Relaxed structures: R3m NiS(11-20) on Fdd2 PtF4(010)

6 cells of NiS(11-20) on 4 of PtF4(010), with [0001] along [10-3]; the film is strained by +3.6% and −3.6% in the plane and −0.1% along its normal. The learned potential PET-MAD placed the film on the substrate, for up to three pairs of terminations. DFT then relaxed up to 6 Å on each side of the interface, with the rest of the substrate held and the rest of the film rigid, and the same atoms of each slab alone.

The interface (128 F, 54 Ni, 32 Pt and 54 S atoms), relaxed in r2SCAN+rVV10:
268
Lattice="-0.3049 9.4936 0 -10.7665 0 0 0 0 48" pbc="T T F"
F -6.377 0.102 6.902
F -0.994 0.102 6.902
F -9.221 4.849 6.902
F -3.838 4.849 6.902
F -9.19 0.105 7.593
F -3.807 0.105 7.593
F -6.651 4.852 7.593
F -1.268 4.852 7.593
Pt -5.421 0.374 8.49
Pt -0.038 0.374 8.49
Pt -8.265 5.121 8.49
Pt -2.882 5.121 8.49
F -8.498 3.351 9.035
F -3.114 3.351 9.035
F -5.958 8.098 9.035
F -0.575 8.098 9.035
F -7.185 0.845 9.377
F -1.802 0.845 9.377
F -10.029 5.592 9.377
F -4.646 5.592 9.377
F -5.856 3.162 10.025
F -0.473 3.162 10.025
F -8.701 7.909 10.025
F -3.317 7.909 10.025
F -9.816 0.809 10.184
F -4.433 0.809 10.184
F -7.277 5.556 10.184
F -1.894 5.556 10.184
Pt -8.099 0.053 10.923
Pt -2.716 0.053 10.923
Pt -5.56 4.8 10.923
Pt -0.177 4.8 10.923
F -9.313 4.2 11.648
F -3.929 4.2 11.648
F -6.773 8.947 11.648
F -1.39 8.947 11.648
F -7.865 1.873 11.784
F -2.482 1.873 11.784
F -10.71 6.619 11.784
F -5.326 6.619 11.784
F -6.582 4.224 12.504
F -1.198 4.224 12.504
F -9.426 8.971 12.504
F -4.043 8.971 12.504
F -10.596 1.864 12.551
F -5.213 1.864 12.551
F -8.057 6.611 12.551
F -2.673 6.611 12.551
Pt -6.82 2.399 13.36
Pt -1.437 2.399 13.36
Pt -9.665 7.145 13.36
Pt -4.281 7.145 13.36
F -7.142 0.72 14.162
F -1.758 0.72 14.162
F -8.556 3.076 14.173
F -3.173 3.076 14.173
F -9.986 5.466 14.162
F -4.603 5.466 14.162
F -6.017 7.823 14.173
F -0.634 7.823 14.173
F -5.864 3.076 14.945
F -0.481 3.076 14.945
F -8.708 7.823 14.945
F -3.325 7.823 14.945
F -9.833 0.72 14.956
F -4.45 0.72 14.956
F -7.294 5.466 14.956
F -1.911 5.466 14.956
Pt -9.512 2.399 15.758
Pt -4.129 2.399 15.758
Pt -6.973 7.145 15.758
Pt -1.59 7.145 15.758
F -7.88 1.89 16.561
F -2.497 1.89 16.561
F -9.29 4.248 16.572
F -3.907 4.248 16.572
F -10.724 6.637 16.561
F -5.341 6.637 16.561
F -6.751 8.995 16.572
F -1.368 8.995 16.572
F -10.56 1.875 17.344
F -5.177 1.875 17.344
F -8.021 6.622 17.344
F -2.638 6.622 17.344
F -6.61 4.263 17.355
F -1.227 4.263 17.355
F -9.454 9.01 17.355
F -4.071 9.01 17.355
Pt -5.398 0.025 18.157
Pt -0.015 0.025 18.157
Pt -8.242 4.772 18.157
Pt -2.859 4.772 18.157
F -7.134 0.702 18.97
F -1.751 0.702 18.97
F -8.564 3.093 18.96
F -3.18 3.093 18.96
F -9.978 5.449 18.97
F -4.595 5.449 18.97
F -6.025 7.84 18.96
F -0.641 7.84 18.96
F -9.825 0.702 19.743
F -4.442 0.702 19.743
F -7.286 5.449 19.743
F -1.903 5.449 19.743
F -5.872 3.093 19.753
F -0.489 3.093 19.753
F -8.716 7.84 19.753
F -3.333 7.84 19.753
Pt -8.09 0.025 20.556
Pt -2.707 0.025 20.556
Pt -5.551 4.772 20.556
Pt -0.168 4.772 20.556
F -7.83 1.868 21.401
F -9.308 4.276 21.353
F -3.927 4.276 21.359
F -10.745 6.595 21.374
F -5.328 6.594 21.396
F -6.77 9.02 21.351
F -1.403 8.992 21.366
F -2.475 1.859 21.455
F -10.564 1.882 22.045
F -5.136 1.898 22.048
F -8.034 6.724 22.097
F -4.091 8.938 22.079
F -9.511 9.008 22.084
F -6.549 4.236 22.168
F -1.159 4.218 22.172
F -2.594 6.605 22.194
Pt -6.716 2.362 22.945
Pt -9.668 7.178 22.919
Pt -1.35 2.357 22.986
Pt -4.247 7.121 22.958
F -9.799 5.493 23.749
F -7.046 0.704 23.757
F -1.656 0.682 23.771
F -4.438 5.465 23.838
F -5.944 7.707 23.846
F -8.393 2.979 23.889
F -0.61 7.657 23.91
F -2.934 3.018 24.067
F -4.354 0.568 24.182
F -9.928 0.628 24.29
F -8.643 7.968 24.38
F -5.654 2.928 24.529
F -0.277 3.015 24.545
F -3.223 7.777 24.497
Pt -1.741 6.587 25.147
Pt -7.187 6.861 25.146
Pt -9.453 2.094 25.343
Pt -4.063 1.969 25.386
F -0.446 5.388 25.86
F -5.921 5.742 26.065
F -7.981 1.153 26.181
F -2.646 1.078 26.284
F -8.594 6.244 26.388
F -2.992 5.704 26.477
F -5.184 1.077 26.619
F -8.71 3.515 26.692
F -10.454 1.353 26.776
F -3.859 3.361 26.835
Ni -7.569 2.225 27.711
Ni -2.4 4.152 27.717
Ni -7.782 5.251 27.706
Ni -2.244 7.098 27.651
S -1.127 5.57 28.538
S -6.916 7.043 28.521
S -1.499 8.81 28.506
S -6.633 0.583 28.622
S -1.478 2.45 28.577
S -6.723 3.806 28.698
Ni -2.828 0.741 28.883
Ni -8.395 8.575 29.099
S -9.418 0.699 30.085
S -4.061 2.205 30.117
S -4.164 5.498 30.123
S -4.306 8.723 30.102
S -9.471 3.958 30.154
S -9.644 7.184 30.206
Ni -0.347 2.448 30.438
Ni -5.728 3.923 30.538
Ni -0.41 5.486 30.54
Ni -5.875 7.002 30.453
Ni -0.567 8.684 30.51
Ni -5.676 0.723 30.564
S -6.786 2.287 31.728
Ni -8.961 2.397 31.7
S -1.452 3.895 31.724
Ni -3.607 3.987 31.722
S -6.883 5.457 31.736
Ni -9.049 5.578 31.743
S -1.586 7.046 31.677
Ni -3.748 7.143 31.688
S -1.355 0.727 31.76
Ni -3.539 0.803 31.779
S -7.008 8.599 31.763
Ni -9.201 8.754 31.794
Ni -5.665 0.698 33.01
Ni -0.312 2.314 32.953
Ni -5.745 3.87 32.991
Ni -0.43 5.476 32.997
Ni -5.857 7.035 32.969
Ni -0.561 8.605 32.992
S -9.404 0.93 33.312
S -4.068 2.501 33.321
S -9.52 4.08 33.319
S -4.172 5.663 33.307
S -9.625 7.239 33.346
S -4.284 8.802 33.33
S -6.687 0.137 34.888
S -1.355 1.719 34.888
S -6.789 3.302 34.888
S -1.456 4.884 34.888
S -6.891 6.466 34.888
S -1.558 8.049 34.888
Ni -8.382 1.49 35.228
Ni -3.05 3.072 35.228
Ni -8.484 4.654 35.228
Ni -3.151 6.236 35.228
Ni -8.586 7.819 35.228
Ni -3.253 9.401 35.228
Ni -0.818 0.106 36.469
S -4.074 1.459 36.468
Ni -6.252 1.688 36.469
S -9.508 3.042 36.468
Ni -0.92 3.271 36.469
S -4.176 4.624 36.468
Ni -6.354 4.853 36.469
S -9.61 6.206 36.468
Ni -1.022 6.435 36.469
S -4.277 7.788 36.468
Ni -6.456 8.018 36.469
S -9.712 9.371 36.468
Ni -8.383 1.492 37.699
Ni -3.051 3.075 37.699
Ni -8.485 4.657 37.699
Ni -3.153 6.239 37.699
Ni -8.587 7.821 37.699
Ni -3.254 9.403 37.699
S -6.672 0.137 38.056
S -1.339 1.719 38.056
S -6.773 3.301 38.056
S -1.441 4.883 38.056
S -6.875 6.466 38.056
S -1.542 8.048 38.056
S -9.442 0.931 39.603
S -4.11 2.513 39.603
S -9.544 4.096 39.603
S -4.212 5.678 39.603
S -9.646 7.26 39.603
S -4.313 8.842 39.603
Ni -5.649 0.712 40.121
Ni -0.316 2.294 40.121
Ni -5.751 3.876 40.121
Ni -0.418 5.458 40.121
Ni -5.852 7.041 40.121
Ni -0.52 8.623 40.121
Ni -3.2 0.933 40.74
Ni -8.634 2.516 40.74
Ni -3.301 4.098 40.74
Ni -8.735 5.68 40.74
Ni -3.403 7.263 40.74
Ni -8.837 8.845 40.74
S -1.196 0.675 41.328
S -6.63 2.257 41.328
S -1.298 3.839 41.328
S -6.732 5.422 41.328
S -1.399 7.004 41.328
S -6.833 8.586 41.328

The strained slab of R3m NiS(11-20) alone (54 Ni and 54 S atoms), relaxed in r2SCAN+rVV10:
108
Lattice="-0.3049 9.4936 0 -10.7665 0 0 0 0 25.92" pbc="T T F"
S -6.327 0.792 6.534
S -0.995 2.374 6.534
S -6.429 3.957 6.534
S -1.096 5.539 6.534
S -6.531 7.121 6.534
S -1.198 8.704 6.534
Ni -2.058 0.763 7.482
Ni -7.495 2.345 7.478
Ni -2.164 3.928 7.477
Ni -7.595 5.51 7.482
Ni -2.263 7.092 7.48
Ni -7.697 8.674 7.48
S -9.046 0.787 8.15
S -9.148 3.951 8.149
S -3.815 5.533 8.15
S -9.249 7.116 8.149
S -3.916 8.698 8.149
S -3.714 2.37 8.15
Ni -5.384 0.793 8.536
Ni -10.818 2.375 8.536
Ni -5.485 3.957 8.536
Ni -10.92 5.539 8.536
Ni -5.587 7.121 8.536
Ni -11.021 8.704 8.536
S -1.067 0.76 9.736
S -6.501 2.342 9.736
S -1.169 3.925 9.736
S -6.603 5.507 9.736
S -1.27 7.089 9.735
S -6.704 8.672 9.735
Ni -3.237 0.874 9.824
Ni -8.671 2.456 9.824
Ni -3.338 4.038 9.824
Ni -8.772 5.621 9.824
Ni -3.44 7.203 9.824
Ni -8.874 8.785 9.824
Ni -5.383 0.724 11.01
Ni -10.817 2.306 11.011
Ni -5.484 3.888 11.011
Ni -10.918 5.47 11.01
Ni -5.586 7.053 11.01
Ni -11.02 8.635 11.01
S -9.105 0.946 11.353
S -3.773 2.528 11.354
S -9.207 4.111 11.353
S -3.874 5.693 11.353
S -9.309 7.275 11.353
S -3.976 8.858 11.353
S -6.383 0.148 12.921
S -1.051 1.73 12.921
S -6.485 3.312 12.921
S -1.152 4.895 12.921
S -6.586 6.477 12.921
S -1.254 8.059 12.921
Ni -8.078 1.5 13.261
Ni -2.746 3.083 13.261
Ni -8.18 4.665 13.261
Ni -2.847 6.247 13.261
Ni -8.281 7.829 13.261
Ni -2.949 9.412 13.261
Ni -0.514 0.117 14.502
S -3.77 1.47 14.501
Ni -5.948 1.699 14.502
S -9.204 3.052 14.501
Ni -0.616 3.281 14.502
S -3.872 4.635 14.501
Ni -6.05 4.864 14.502
S -9.306 6.217 14.501
Ni -0.718 6.446 14.502
S -3.973 7.799 14.501
Ni -6.152 8.028 14.502
S -9.408 9.381 14.501
Ni -8.079 1.503 15.731
Ni -2.747 3.085 15.731
Ni -8.181 4.667 15.731
Ni -2.849 6.25 15.731
Ni -8.283 7.832 15.731
Ni -2.95 9.414 15.731
S -6.368 0.147 16.089
S -1.035 1.73 16.089
S -6.469 3.312 16.089
S -1.137 4.894 16.089
S -6.571 6.476 16.089
S -1.238 8.059 16.089
S -9.138 0.942 17.636
S -3.806 2.524 17.636
S -9.24 4.106 17.636
S -3.908 5.688 17.636
S -9.342 7.271 17.636
S -4.009 8.853 17.636
Ni -5.345 0.722 18.154
Ni -10.779 2.304 18.154
Ni -5.446 3.887 18.154
Ni -10.88 5.469 18.154
Ni -5.548 7.051 18.154
Ni -10.982 8.634 18.154
Ni -2.896 0.944 18.773
Ni -8.329 2.526 18.773
Ni -2.997 4.109 18.773
Ni -8.431 5.691 18.773
Ni -3.099 7.273 18.773
Ni -8.533 8.855 18.773
S -0.892 0.685 19.36
S -6.326 2.268 19.36
S -0.994 3.85 19.36
S -6.428 5.432 19.36
S -1.095 7.015 19.36
S -6.529 8.597 19.36
